Relaxed point defects in Cu2HgSiTe4 (I-42m)

Each is one defect in a periodic cell, named by the atoms that it adds and removes. Nearby atoms may have rearranged, and its site needn't be the most stable one. Unless it was free, the lattice is the bulk crystal's, which may come from another functional.

Te in place of one Hg atom (Cu12Hg5Si6Te25, charge +1, atomic moments summing to 0.6 μB), relaxed in r2SCAN+rVV10:
48
Lattice="3.0579 -9.1738 -5.89 3.0579 9.1738 -5.89 9.1738 -3.0579 5.89" pbc="T T T"
Cu 6.098 -3.07 -8.863
Te 7.535 -4.706 -7.523
Te 4.705 -1.406 -7.54
Te 10.842 -1.402 -7.505
Te 7.492 1.382 -7.526
Te 4.702 4.683 -7.475
Si 6.162 -6.052 -5.871
Hg 9.177 -3.028 -5.913
Si 6.106 -0.014 -5.921
Hg 9.151 3.042 -5.925
Te 3.387 -8.84 -5.566
Te 7.514 -7.517 -4.299
Te 4.685 -4.698 -4.315
Te 10.796 -4.717 -4.331
Te 7.505 -1.417 -4.327
Te 4.715 1.404 -4.328
Te 10.775 1.441 -4.284
Te 7.562 4.668 -4.273
Te 13.422 -1.235 -4.216
Te 4.889 7.339 -4.234
Cu 3.042 -6.103 -2.954
Cu 9.17 -6.115 -2.951
Cu 6.116 -3.067 -2.96
Cu 12.189 -3.086 -2.956
Cu 3.087 -0.045 -2.995
Cu 9.146 -0.015 -2.97
Cu 6.125 3.031 -2.951
Cu 6.138 -9.178 -2.936
Cu 12.211 3.047 -2.908
Cu 9.202 6.061 -2.896
Te 1.772 1.732 -1.7
Te 10.584 -7.755 -1.611
Te 7.754 -4.476 -1.616
Te 4.476 -1.675 -1.607
Te 10.533 -1.685 -1.612
Te 7.742 1.611 -1.607
Te 10.583 4.429 -1.542
Si 9.093 -9.082 -0.04
Hg 12.219 -6.074 -0.03
Si 3.136 -3.157 -0.038
Si 9.144 -3.082 0.003
Hg 6.104 -0.032 0.015
Hg 12.185 -0.048 -0.032
Si 9.132 3.028 -0.014
Te 10.552 -4.478 1.6
Te 7.76 -1.683 1.611
Te 10.569 1.639 1.571
Cu 9.16 -0.004 2.93

Te in place of one Si atom (Cu12Hg6Si5Te25, charge +1, atomic moments summing to 0.7 μB), relaxed in r2SCAN+rVV10:
48
Lattice="3.0579 -9.1738 -5.89 3.0579 9.1738 -5.89 9.1738 -3.0579 5.89" pbc="T T T"
Cu 6.107 -3.106 -8.925
Te 7.692 1.551 -7.87
Te 4.591 -1.486 -7.76
Te 10.825 -1.439 -7.519
Te 4.692 4.668 -7.503
Te 7.505 -4.635 -7.446
Si 6.116 -6.084 -5.89
Hg 15.237 -3.082 -5.879
Si 12.184 0.012 -5.918
Te 6.167 0.054 -5.88
Hg 9.115 3 -5.94
Si 6.098 6.056 -5.891
Hg 9.147 -2.964 -5.846
Hg 3.144 3.055 -5.803
Te 7.584 -7.491 -4.361
Te 4.725 -4.605 -4.371
Te 10.801 -4.708 -4.331
Te 13.609 -1.368 -4.337
Te 10.787 1.405 -4.312
Te 7.528 4.666 -4.313
Te 4.715 7.497 -4.336
Te 7.649 -1.541 -3.95
Te 4.573 1.504 -3.953
Cu 6.231 -9.224 -3.086
Cu 3.055 -6.017 -3.087
Cu 9.191 -6.117 -2.954
Cu 12.157 -3.004 -3.034
Cu 12.22 3.023 -2.958
Cu 9.171 6.076 -2.966
Cu 6.102 -3.153 -2.799
Cu 2.95 -0.046 -2.812
Cu 9.269 0.003 -2.808
Cu 6.123 3.141 -2.841
Te 10.557 -7.781 -1.607
Te 4.441 -1.693 -1.558
Te 7.784 1.672 -1.578
Te 10.584 4.444 -1.611
Te 7.817 -4.512 -1.538
Te 10.651 -1.665 -1.498
Te 1.601 1.682 -1.548
Hg 12.203 -6.052 -0.093
Si 9.185 -3.065 0.044
Hg 6.157 -0.041 -0.039
Si 9.189 3.074 0.01
Te 10.583 -4.492 1.614
Te 7.759 -1.667 1.604
Te 10.54 1.61 1.581
Cu 9.141 -0.017 2.958

Cu in place of one Te atom (Cu13Hg6Si6Te23, charge +1), relaxed in r2SCAN+rVV10:
48
Lattice="3.0579 -9.1738 -5.89 3.0579 9.1738 -5.89 9.1738 -3.0579 5.89" pbc="T T T"
Cu 6.069 -3.065 -8.808
Cu 7.361 1.236 -7.685
Te 7.512 -4.73 -7.5
Te 10.761 -1.425 -7.457
Te 4.701 4.656 -7.476
Te 4.727 -1.418 -7.432
Hg 8.901 2.785 -6.277
Si 6.225 0.106 -6.013
Si 6.116 -6.145 -5.915
Si 12.22 -0.02 -5.868
Si 6.106 6.118 -5.895
Hg 9.103 -3.081 -5.838
Te 10.734 1.422 -4.399
Te 7.524 4.626 -4.406
Te 7.535 -7.494 -4.286
Te 4.763 -4.732 -4.277
Te 10.825 -4.701 -4.286
Te 7.496 -1.356 -4.311
Te 4.747 1.382 -4.335
Te 4.67 7.528 -4.256
Te 13.637 -1.455 -4.234
Cu 6.173 -9.177 -3.032
Cu 3.065 -6.073 -3.014
Cu 3.05 -0.002 -2.975
Cu 9.185 0.005 -2.956
Cu 12.196 2.995 -2.985
Cu 6.11 3.056 -2.961
Cu 9.092 6.06 -2.963
Cu 9.189 -6.089 -2.923
Cu 12.232 -3.104 -2.862
Cu 6.139 -3.039 -2.927
Te 10.558 -7.797 -1.593
Te 7.727 -4.491 -1.592
Te 10.54 -1.675 -1.586
Te 4.449 -1.639 -1.602
Te 1.638 1.635 -1.617
Te 7.758 1.653 -1.609
Te 10.558 4.435 -1.609
Hg 12.195 -6.165 0.037
Si 9.13 -3.068 0.016
Hg 6.133 -0.009 -0.01
Si 9.153 3.051 0.009
Hg 12.198 -0.053 0.054
Te 10.551 -4.479 1.598
Te 7.725 -1.676 1.622
Te 10.558 1.638 1.592
Cu 9.153 -0.011 2.945
Hg 9.147 -3.066 5.857

Cu in place of one Te atom (Cu13Hg6Si6Te23, charge -1), relaxed in r2SCAN+rVV10:
48
Lattice="3.0579 -9.1738 -5.89 3.0579 9.1738 -5.89 9.1738 -3.0579 5.89" pbc="T T T"
Hg 6.104 0.034 -11.707
Te 7.747 -1.479 -9.93
Cu 6.05 -3.047 -8.778
Cu 7.081 0.75 -7.956
Te 7.535 -4.736 -7.555
Te 4.503 -1.587 -7.379
Te 10.801 -1.424 -7.375
Te 4.779 4.73 -7.429
Si 6.09 -0.054 -6.095
Si 6.129 -6.089 -5.906
Hg 3.079 3.013 -5.9
Hg 9.051 -3.086 -5.823
Si 12.228 -0.005 -5.755
Si 6.145 6.195 -5.753
Te 10.706 1.514 -4.484
Te 7.609 4.627 -4.467
Te 7.633 -7.44 -4.357
Te 4.745 1.348 -4.369
Te 4.741 -4.671 -4.311
Te 10.823 -4.689 -4.285
Te 7.448 -1.369 -4.311
Te 13.721 -1.388 -4.081
Cu 6.147 3.075 -3.055
Cu 9.201 0.036 -3.048
Cu 6.311 -9.003 -2.883
Cu 9.204 -6.059 -2.851
Cu 6.18 -3.071 -2.886
Cu 12.22 -3.08 -2.868
Cu 3.089 0.007 -2.943
Cu 12.181 2.953 -2.946
Cu 9.091 6.067 -2.946
Cu 3.266 -6.098 -2.794
Te 7.796 1.685 -1.653
Te 10.534 -7.86 -1.573
Te 4.463 -1.646 -1.577
Te 10.536 -1.623 -1.606
Te 1.659 1.645 -1.58
Te 10.602 4.468 -1.558
Te 7.747 -4.493 -1.47
Hg 5.604 -6.636 -1.199
Hg 6.187 -0.002 -0.081
Si 9.152 -3.037 0.017
Si 9.159 3.071 0.012
Hg 12.012 -6.18 0.076
Te 7.732 -1.65 1.623
Te 10.585 1.648 1.571
Te 10.512 -4.434 1.678
Cu 9.185 -0.006 2.945

Cu in place of one Te atom (Cu13Hg6Si6Te23, charge -3), relaxed in r2SCAN+rVV10:
48
Lattice="3.0579 -9.1738 -5.89 3.0579 9.1738 -5.89 9.1738 -3.0579 5.89" pbc="T T T"
Te 7.614 -1.288 -9.886
Cu 6.039 -2.967 -8.72
Cu 6.798 0.668 -8.108
Te 7.576 -4.677 -7.572
Te 10.739 -1.38 -7.589
Te 4.816 4.651 -7.543
Te 4.518 -1.571 -7.226
Hg 8.514 2.334 -6.962
Si 6.169 0.01 -6
Si 6.166 -6.052 -5.94
Hg 9.145 -2.979 -5.898
Hg 3.169 3.048 -5.892
Si 12.154 -0.109 -5.74
Si 6.05 6.1 -5.697
Te 10.591 1.544 -4.562
Te 7.66 4.471 -4.565
Te 7.629 -7.401 -4.36
Te 4.816 -4.617 -4.347
Te 10.877 -4.605 -4.271
Te 7.507 -1.398 -4.252
Te 4.738 1.341 -4.28
Te 13.967 -1.453 -3.997
Cu 9.22 0.061 -3.002
Cu 12.149 2.885 -2.994
Cu 6.183 3.07 -3.017
Cu 9.054 6.019 -3.045
Cu 6.162 -8.82 -2.86
Cu 9.231 -6 -2.894
Cu 3.099 -0.041 -2.909
Cu 3.465 -6.095 -2.817
Cu 6.237 -3.089 -2.844
Cu 12.347 -3.044 -2.809
Te 10.468 -7.875 -1.579
Te 10.606 -1.594 -1.597
Te 1.687 1.672 -1.615
Te 7.781 1.661 -1.568
Te 10.56 4.427 -1.614
Te 4.437 -1.739 -1.549
Te 7.768 -4.529 -1.409
Hg 6.091 -0.047 -0.065
Si 9.184 -3.023 -0.01
Si 9.163 3.09 0.04
Hg 11.942 -6.222 0.07
Te 7.748 -1.652 1.606
Te 10.616 1.684 1.592
Te 10.487 -4.426 1.7
Cu 9.174 0.028 2.945
Hg 9.108 -3.033 5.831

Cu in place of one Te atom (Cu13Hg6Si6Te23, charge -2, atomic moments summing to 0.6 μB), loosely relaxed in r2SCAN+rVV10:
48
Lattice="3.0579 -9.1738 -5.89 3.0579 9.1738 -5.89 9.1738 -3.0579 5.89" pbc="T T T"
Te 7.661 -1.311 -9.823
Cu 6.028 -2.988 -8.735
Cu 7.001 0.672 -8.026
Te 7.544 -4.701 -7.571
Te 10.807 -1.423 -7.476
Te 4.812 4.642 -7.501
Te 4.481 -1.556 -7.307
Hg 8.573 2.447 -6.99
Si 6.105 -0.005 -6.049
Si 6.152 -6.076 -5.927
Hg 9.092 -3.032 -5.869
Hg 15.255 -3.04 -5.856
Hg 3.12 3.036 -5.892
Si 12.206 -0.036 -5.785
Si 6.057 6.16 -5.742
Te 10.676 1.507 -4.522
Te 7.612 4.575 -4.518
Te 7.649 -7.419 -4.367
Te 4.78 -4.665 -4.32
Te 10.847 -4.643 -4.288
Te 7.47 -1.378 -4.299
Te 4.729 1.352 -4.314
Te 13.765 -1.374 -4.107
Cu 9.208 0.04 -3.035
Cu 12.181 2.882 -2.95
Cu 6.162 3.078 -3.038
Cu 9.099 6.024 -3.005
Cu 9.217 -6.015 -2.871
Cu 6.209 -3.074 -2.875
Cu 12.264 -3.037 -2.859
Cu 3.089 -0.022 -2.926
Cu 6.289 -8.892 -2.84
Cu 3.362 -6.148 -2.827
Te 10.522 -7.85 -1.581
Te 4.449 -1.699 -1.573
Te 10.559 -1.606 -1.592
Te 1.673 1.646 -1.587
Te 7.792 1.675 -1.623
Te 10.601 4.437 -1.584
Te 7.742 -4.515 -1.438
Hg 6.143 -0.037 -0.091
Si 9.167 -3.044 0.004
Si 9.163 3.078 0.02
Hg 11.997 -6.202 0.105
Te 7.748 -1.654 1.609
Te 10.599 1.672 1.589
Te 10.491 -4.442 1.703
Cu 9.189 -0.001 2.948

Cu in place of one Si atom (Cu13Hg6Si5Te24, charge -3), relaxed in r2SCAN+rVV10:
48
Lattice="3.0579 -9.1738 -5.89 3.0579 9.1738 -5.89 9.1738 -3.0579 5.89" pbc="T T T"
Cu 6.066 -3.048 -8.846
Te 7.502 -4.687 -7.485
Te 10.794 -1.436 -7.479
Te 4.762 -1.342 -7.526
Te 7.478 1.362 -7.517
Te 4.702 4.692 -7.466
Hg 3.16 -2.965 -6.062
Hg 9.097 2.962 -6.038
Si 6.101 -6.07 -5.887
Cu 6.117 0.002 -5.887
Si 12.191 -0.007 -5.893
Si 6.117 6.11 -5.883
Hg 9.029 -2.984 -5.754
Hg 15.258 -3.04 -5.839
Hg 3.147 2.951 -5.746
Te 7.526 -7.513 -4.331
Te 4.706 -4.664 -4.307
Te 10.812 -4.707 -4.345
Te 13.608 -1.37 -4.269
Te 4.754 1.362 -4.256
Te 10.814 1.405 -4.292
Te 7.523 4.691 -4.306
Te 4.715 7.517 -4.284
Te 7.479 -1.36 -4.247
Cu 9.181 -6.119 -2.957
Cu 12.237 -3.097 -2.958
Cu 6.114 -9.145 -2.941
Cu 3.099 -6.108 -2.943
Cu 6.177 -3.066 -2.913
Cu 9.197 -0.069 -2.935
Cu 3.066 0.035 -2.93
Cu 6.072 3.059 -2.94
Te 7.789 1.653 -1.662
Te 10.563 -7.783 -1.58
Te 4.462 -1.673 -1.611
Te 10.631 -1.668 -1.559
Te 1.63 1.652 -1.56
Te 10.575 4.456 -1.587
Te 7.803 -4.485 -1.545
Hg 6.118 0.03 -0.06
Si 9.221 -3.066 0.013
Si 9.149 3.039 -0.005
Te 10.61 -4.474 1.604
Te 7.768 -1.651 1.57
Te 10.567 1.641 1.56
Cu 9.186 -6.118 2.948
Cu 6.111 -3.055 2.937
Cu 9.17 -0.004 2.947

Cu in place of one Si atom (Cu13Hg6Si5Te24, charge -2, atomic moments summing to 0.8 μB), relaxed in r2SCAN+rVV10:
48
Lattice="3.0579 -9.1738 -5.89 3.0579 9.1738 -5.89 9.1738 -3.0579 5.89" pbc="T T T"
Cu 6.061 -3.047 -8.853
Te 7.503 -4.681 -7.492
Te 4.74 -1.357 -7.517
Te 10.782 -1.429 -7.481
Te 7.483 1.37 -7.505
Te 4.706 4.675 -7.469
Hg 9.101 2.974 -6.029
Si 6.105 -6.082 -5.896
Cu 6.115 -0.003 -5.893
Si 12.194 -0.006 -5.899
Si 6.107 6.101 -5.875
Hg 9.029 -2.975 -5.777
Hg 15.26 -3.038 -5.84
Hg 3.159 2.952 -5.756
Te 7.528 -7.514 -4.333
Te 4.714 -4.662 -4.32
Te 10.805 -4.702 -4.34
Te 13.614 -1.367 -4.268
Te 10.82 1.415 -4.302
Te 7.525 4.689 -4.304
Te 4.711 7.521 -4.282
Te 7.476 -1.346 -4.223
Te 4.763 1.348 -4.23
Cu 3.114 -6.102 -2.958
Cu 9.181 -6.121 -2.958
Cu 12.231 -3.092 -2.969
Cu 6.112 -9.135 -2.949
Cu 6.171 -3.062 -2.917
Cu 9.213 -0.054 -2.938
Cu 3.069 0.021 -2.923
Cu 6.082 3.058 -2.933
Cu 9.164 6.119 -2.948
Te 10.564 -7.783 -1.586
Te 7.796 -4.485 -1.561
Te 4.454 -1.686 -1.596
Te 10.634 -1.667 -1.558
Te 1.629 1.644 -1.572
Te 7.794 1.653 -1.641
Te 10.585 4.461 -1.589
Hg 12.308 -6.031 -0.154
Hg 6.119 0.017 -0.056
Si 9.205 -3.066 0.011
Si 9.16 3.05 -0.008
Te 10.605 -4.475 1.6
Te 7.764 -1.651 1.577
Te 10.571 1.637 1.563
Cu 9.193 -6.123 2.95
Cu 9.171 -0.002 2.947

Hg in place of one Te atom (Cu12Hg7Si6Te23, charge -2), relaxed in r2SCAN+rVV10:
48
Lattice="3.0579 -9.1738 -5.89 3.0579 9.1738 -5.89 9.1738 -3.0579 5.89" pbc="T T T"
Cu 6.109 -3.012 -8.751
Hg 7.295 1.185 -8.481
Te 7.543 -4.71 -7.48
Te 10.749 -1.477 -7.474
Te 4.769 -1.338 -7.374
Te 4.677 4.619 -7.449
Hg 8.522 2.488 -6.294
Si 6.094 -6.086 -5.903
Hg 15.225 -3.038 -5.879
Si 12.097 0.024 -5.891
Si 6.402 0.21 -5.919
Hg 9.077 -3.044 -5.76
Si 6.114 6.018 -5.844
Hg 3.087 2.972 -5.732
Te 4.747 -4.566 -4.389
Te 10.731 1.439 -4.354
Te 4.673 7.495 -4.352
Te 7.603 -7.433 -4.343
Te 13.575 -1.364 -4.344
Te 7.536 4.649 -4.319
Te 10.857 -4.658 -4.233
Te 7.489 -1.426 -4.162
Te 4.737 1.316 -4.204
Cu 6.401 -9.348 -3.292
Cu 2.92 -5.827 -3.285
Cu 9.175 -6.019 -2.865
Cu 12.291 -3.02 -2.856
Cu 3.046 -0.072 -2.891
Cu 9.223 -0.04 -2.922
Cu 6.116 3.043 -2.926
Cu 12.195 2.962 -2.924
Cu 9.139 6.076 -2.947
Cu 6.194 -3.143 -2.791
Te 10.515 -7.819 -1.608
Te 4.447 -1.732 -1.556
Te 1.647 1.642 -1.59
Te 7.795 1.639 -1.58
Te 10.553 4.418 -1.59
Te 10.605 -1.649 -1.509
Te 7.701 -4.599 -1.359
Hg 12.127 -5.993 -0.182
Si 9.157 -3.098 0.009
Hg 6.122 -0.047 -0.035
Si 9.153 3.062 0.052
Te 7.757 -1.67 1.613
Te 10.532 -4.496 1.65
Te 10.588 1.685 1.65
Cu 9.167 -0.009 2.952

Hg in place of one Te atom (Cu12Hg7Si6Te23, charge +1, atomic moments summing to 0.6 μB), relaxed in r2SCAN+rVV10:
48
Lattice="3.0579 -9.1738 -5.89 3.0579 9.1738 -5.89 9.1738 -3.0579 5.89" pbc="T T T"
Cu 6.07 -3.075 -8.822
Hg 7.588 1.478 -7.618
Te 7.501 -4.729 -7.509
Te 4.68 -1.46 -7.454
Te 10.733 -1.436 -7.458
Te 4.695 4.636 -7.48
Si 6.102 -6.143 -5.933
Si 6.108 0.012 -5.935
Si 12.197 -0.033 -5.897
Si 6.086 6.103 -5.903
Hg 9.077 -3.102 -5.826
Hg 3.031 3.008 -5.819
Te 7.562 -7.476 -4.336
Te 4.759 -4.689 -4.338
Te 10.835 -4.704 -4.309
Te 13.608 -1.459 -4.278
Te 7.48 -1.395 -4.292
Te 4.679 1.345 -4.283
Te 10.742 1.35 -4.33
Te 7.454 4.641 -4.329
Te 4.658 7.514 -4.288
Cu 6.272 -9.247 -3.165
Cu 2.985 -5.977 -3.169
Cu 12.184 2.968 -2.961
Cu 9.078 6.068 -2.951
Cu 9.216 -6.115 -2.95
Cu 6.117 -3.057 -2.929
Cu 12.225 -3.103 -2.88
Cu 9.145 -0.054 -2.913
Cu 3.005 -0.05 -2.936
Cu 6.061 3.007 -2.934
Te 7.823 -4.429 -1.661
Te 10.544 -7.824 -1.611
Te 4.441 -1.674 -1.6
Te 10.575 -1.669 -1.572
Te 1.622 1.631 -1.621
Te 7.755 1.641 -1.611
Te 10.55 4.429 -1.624
Hg 12.155 -6.156 -0.014
Hg 6.19 -6.027 -0.049
Si 9.161 -3.057 0.018
Hg 6.128 -0.028 -0.032
Si 9.155 3.043 -0.004
Te 10.53 -4.512 1.602
Te 7.716 -1.693 1.609
Te 10.549 1.638 1.592
Cu 9.145 -0.028 2.923
Hg 9.134 -3.072 5.838

Hg in place of one Te atom (Cu12Hg7Si6Te23, charge -1, atomic moments summing to 0.6 μB), relaxed in r2SCAN+rVV10:
48
Lattice="3.0579 -9.1738 -5.89 3.0579 9.1738 -5.89 9.1738 -3.0579 5.89" pbc="T T T"
Cu 6.112 -2.985 -8.759
Hg 7.415 1.346 -8.454
Te 7.538 -4.681 -7.476
Te 10.737 -1.456 -7.507
Te 4.647 4.607 -7.464
Te 4.874 -1.236 -7.39
Si 6.103 -6.094 -5.93
Si 12.147 0.011 -5.947
Hg 8.379 2.229 -5.866
Si 6.087 6.034 -5.901
Hg 9.102 -3.035 -5.76
Si 6.421 0.242 -5.778
Hg 3.045 2.966 -5.733
Te 7.626 -7.435 -4.385
Te 4.748 -4.583 -4.402
Te 13.569 -1.39 -4.37
Te 7.514 4.663 -4.355
Te 4.674 7.494 -4.379
Te 10.768 1.367 -4.334
Te 10.865 -4.652 -4.226
Te 4.724 1.358 -4.168
Te 7.494 -1.452 -4.123
Cu 6.383 -9.321 -3.326
Cu 2.875 -5.813 -3.331
Cu 12.197 2.981 -2.96
Cu 9.132 6.086 -2.975
Cu 9.159 -6.011 -2.876
Cu 3.019 -0.066 -2.912
Cu 9.215 -0.058 -2.882
Cu 6.126 3.071 -2.903
Cu 6.172 -3.18 -2.776
Cu 12.296 -3.027 -2.841
Te 10.545 -7.779 -1.627
Te 4.429 -1.726 -1.592
Te 1.635 1.652 -1.618
Te 7.804 1.654 -1.579
Te 10.548 4.428 -1.621
Te 10.578 -1.696 -1.497
Te 7.635 -4.668 -1.345
Hg 12.232 -5.976 -0.187
Hg 6.139 -0.068 -0.072
Si 9.111 -3.148 0.005
Si 9.162 3.079 0.048
Hg 12.174 6.126 -0.032
Te 10.55 -4.517 1.608
Te 7.759 -1.672 1.6
Te 10.594 1.705 1.649
Cu 9.159 0.009 2.927

Hg in place of one Cu atom (Cu11Hg7Si6Te24, charge +1), relaxed in r2SCAN+rVV10:
48
Lattice="3.0579 -9.1738 -5.89 3.0579 9.1738 -5.89 9.1738 -3.0579 5.89" pbc="T T T"
Cu 6.123 -3.052 -8.833
Te 7.534 -4.719 -7.519
Te 4.725 -1.393 -7.508
Te 10.812 -1.424 -7.501
Te 7.66 1.309 -7.344
Te 4.558 4.81 -7.329
Si 6.151 -6.128 -5.924
Hg 9.159 -3.066 -5.902
Si 6.106 -0.039 -5.845
Te 4.834 -4.542 -4.442
Te 13.516 -1.57 -4.45
Te 7.513 -7.521 -4.298
Te 10.802 -4.727 -4.315
Te 7.546 -1.415 -4.267
Te 4.733 1.403 -4.276
Te 10.856 1.392 -4.265
Te 7.515 4.725 -4.27
Te 4.715 7.529 -4.28
Cu 6.149 -9.2 -2.972
Hg 3.044 -6.104 -2.979
Cu 9.17 -6.127 -2.961
Cu 12.18 -3.112 -2.913
Cu 6.17 -3.029 -2.866
Cu 3.07 0.006 -2.941
Cu 9.184 0.004 -2.938
Cu 6.139 3.051 -2.934
Te 10.563 -7.79 -1.622
Te 7.796 -4.484 -1.589
Te 4.463 -1.651 -1.594
Te 10.563 -1.671 -1.6
Te 7.773 1.638 -1.597
Te 1.659 1.664 -1.621
Te 10.543 4.446 -1.616
Hg 12.134 -6.049 -0.093
Hg 0.073 -0.08 -0.111
Si 9.131 -9.161 -0.034
Si 9.165 -3.055 0.014
Si 3.083 -3.023 0.035
Hg 6.119 0.004 -0.004
Si 9.163 3.048 0.005
Hg 6.181 -6.047 0.086
Hg 12.142 -0.087 0.088
Te 10.587 -4.443 1.603
Te 7.763 -1.651 1.597
Te 10.565 1.674 1.623
Cu 9.158 -6.072 2.917
Cu 6.117 -3.05 2.943
Cu 9.172 -0.002 2.94

Si in place of one Te atom (Cu12Hg6Si7Te23, charge -2), relaxed in r2SCAN+rVV10:
48
Lattice="3.0579 -9.1738 -5.89 3.0579 9.1738 -5.89 9.1738 -3.0579 5.89" pbc="T T T"
Hg 6.12 0.008 -11.696
Cu 6.128 -3.045 -8.831
Cu 9.061 0.072 -8.671
Cu 6.197 2.943 -8.676
Si 7.416 1.296 -7.698
Te 7.528 -4.718 -7.472
Te 4.74 -1.388 -7.465
Te 10.825 -1.391 -7.514
Te 4.731 4.706 -7.511
Hg 8.803 2.718 -6.227
Si 6.267 0.153 -6.049
Si 6.115 -6.101 -5.858
Hg 3.117 -3.051 -5.904
Hg 9.156 -2.999 -5.884
Si 12.21 -0.007 -5.857
Hg 3.109 3.038 -5.887
Si 6.109 6.094 -5.858
Te 7.493 -7.53 -4.256
Te 10.824 -4.696 -4.298
Te 7.482 -1.378 -4.324
Te 13.661 -1.361 -4.251
Te 4.75 1.383 -4.32
Te 10.814 1.447 -4.343
Te 7.55 4.698 -4.322
Te 4.759 7.545 -4.255
Te 4.698 -4.731 -4.249
Cu 9.187 -0.007 -3.002
Cu 6.123 3.06 -2.956
Cu 9.167 -6.107 -2.934
Cu 6.144 -3.064 -2.929
Cu 12.255 -3.057 -2.935
Cu 3.081 0.003 -2.949
Te 10.581 -7.775 -1.575
Te 4.464 -1.666 -1.581
Te 10.585 -1.641 -1.6
Te 1.669 1.651 -1.58
Te 7.792 1.653 -1.612
Te 10.592 4.471 -1.578
Te 7.741 -4.5 -1.525
Si 9.175 -3.06 -0.022
Hg 6.089 0.044 -0.001
Si 9.173 3.07 0.004
Te 10.585 -4.45 1.59
Te 7.78 -1.638 1.58
Te 10.593 1.663 1.585
Cu 9.179 -6.117 2.942
Cu 6.122 -3.054 2.937
Cu 9.191 0.005 2.958

Si in place of one Te atom (Cu12Hg6Si7Te23, charge -1, atomic moments summing to 0.6 μB), relaxed in r2SCAN+rVV10:
48
Lattice="3.0579 -9.1738 -5.89 3.0579 9.1738 -5.89 9.1738 -3.0579 5.89" pbc="T T T"
Hg 6.116 0.019 -11.73
Cu 6.122 -3.043 -8.829
Cu 9.061 0.118 -8.754
Cu 6.253 2.939 -8.776
Si 7.433 1.309 -7.636
Te 7.532 -4.714 -7.489
Te 4.722 -1.399 -7.464
Te 10.784 -1.368 -7.501
Te 4.766 4.649 -7.495
Hg 8.803 2.738 -6.167
Si 6.234 0.119 -6.018
Si 6.124 -6.105 -5.887
Hg 3.068 -3.037 -5.898
Hg 9.151 -3.032 -5.87
Si 12.204 0.016 -5.863
Hg 3.073 3.032 -5.871
Si 6.126 6.099 -5.859
Te 7.516 -7.512 -4.28
Te 4.725 -4.708 -4.285
Te 10.826 -4.694 -4.293
Te 7.502 -1.378 -4.315
Te 13.646 -1.377 -4.267
Te 4.753 1.395 -4.315
Te 10.811 1.458 -4.329
Te 7.555 4.701 -4.311
Te 4.73 7.543 -4.274
Cu 3.09 0.006 -2.95
Cu 9.198 -0.005 -2.988
Cu 9.17 -6.093 -2.928
Cu 6.157 -3.061 -2.925
Cu 12.248 -3.056 -2.934
Cu 12.265 3.032 -2.931
Cu 6.134 3.061 -2.949
Te 10.577 -7.775 -1.581
Te 4.466 -1.667 -1.584
Te 10.575 -1.655 -1.592
Te 1.668 1.65 -1.597
Te 7.791 1.648 -1.606
Te 10.594 4.464 -1.585
Te 7.731 -4.509 -1.517
Si 9.16 -3.069 -0.01
Hg 6.112 0.014 -0.008
Si 9.17 3.068 0.006
Te 10.583 -4.449 1.609
Te 7.778 -1.639 1.596
Te 10.589 1.665 1.592
Cu 6.111 -3.042 2.951
Cu 9.189 0.008 2.957

Si in place of one Cu atom (Cu11Hg6Si7Te24, charge +3), relaxed in r2SCAN+rVV10:
48
Lattice="3.0579 -9.1738 -5.89 3.0579 9.1738 -5.89 9.1738 -3.0579 5.89" pbc="T T T"
Cu 6.141 -3.074 -8.827
Te 4.724 -1.432 -7.505
Te 10.832 -1.405 -7.463
Te 7.569 1.422 -7.459
Te 7.479 -4.716 -7.432
Te 4.66 4.671 -7.408
Si 6.125 -6.206 -5.889
Hg 9.175 -3.073 -5.888
Si 6.024 -0.012 -5.859
Te 4.654 -4.648 -4.369
Te 13.666 -1.451 -4.365
Te 7.575 -7.495 -4.288
Te 10.888 -4.662 -4.317
Te 7.48 -1.417 -4.321
Te 10.772 1.375 -4.28
Te 4.767 7.468 -4.26
Te 4.717 1.43 -4.247
Te 7.514 4.678 -4.215
Cu 6.17 -9.153 -2.997
Si 3.048 -6.105 -2.952
Cu 9.241 -6.067 -2.979
Cu 12.224 3.008 -2.98
Cu 6.079 -3.068 -2.924
Cu 12.275 -3.046 -2.9
Cu 3.054 0.007 -2.946
Cu 9.111 -0.035 -2.936
Cu 6.098 3.057 -2.844
Te 10.585 -7.782 -1.658
Te 7.793 -4.456 -1.655
Te 10.541 -1.686 -1.636
Te 4.468 -1.63 -1.596
Te 1.636 1.662 -1.631
Te 7.78 1.65 -1.583
Te 10.593 4.442 -1.605
Hg 12.009 -5.95 -0.142
Hg 0.186 -0.167 -0.131
Si 9.147 -9.084 -0.029
Si 3.173 -3.052 0.038
Si 9.142 -3.053 -0.002
Hg 6.146 0.002 -0.003
Si 9.188 3.054 0.004
Hg 6.24 -5.941 0.093
Hg 12.057 -0.188 0.125
Te 10.54 -4.434 1.63
Te 7.754 -1.656 1.589
Te 10.598 1.671 1.608
Cu 9.177 -0.005 2.896
Cu 6.123 -3.054 2.952
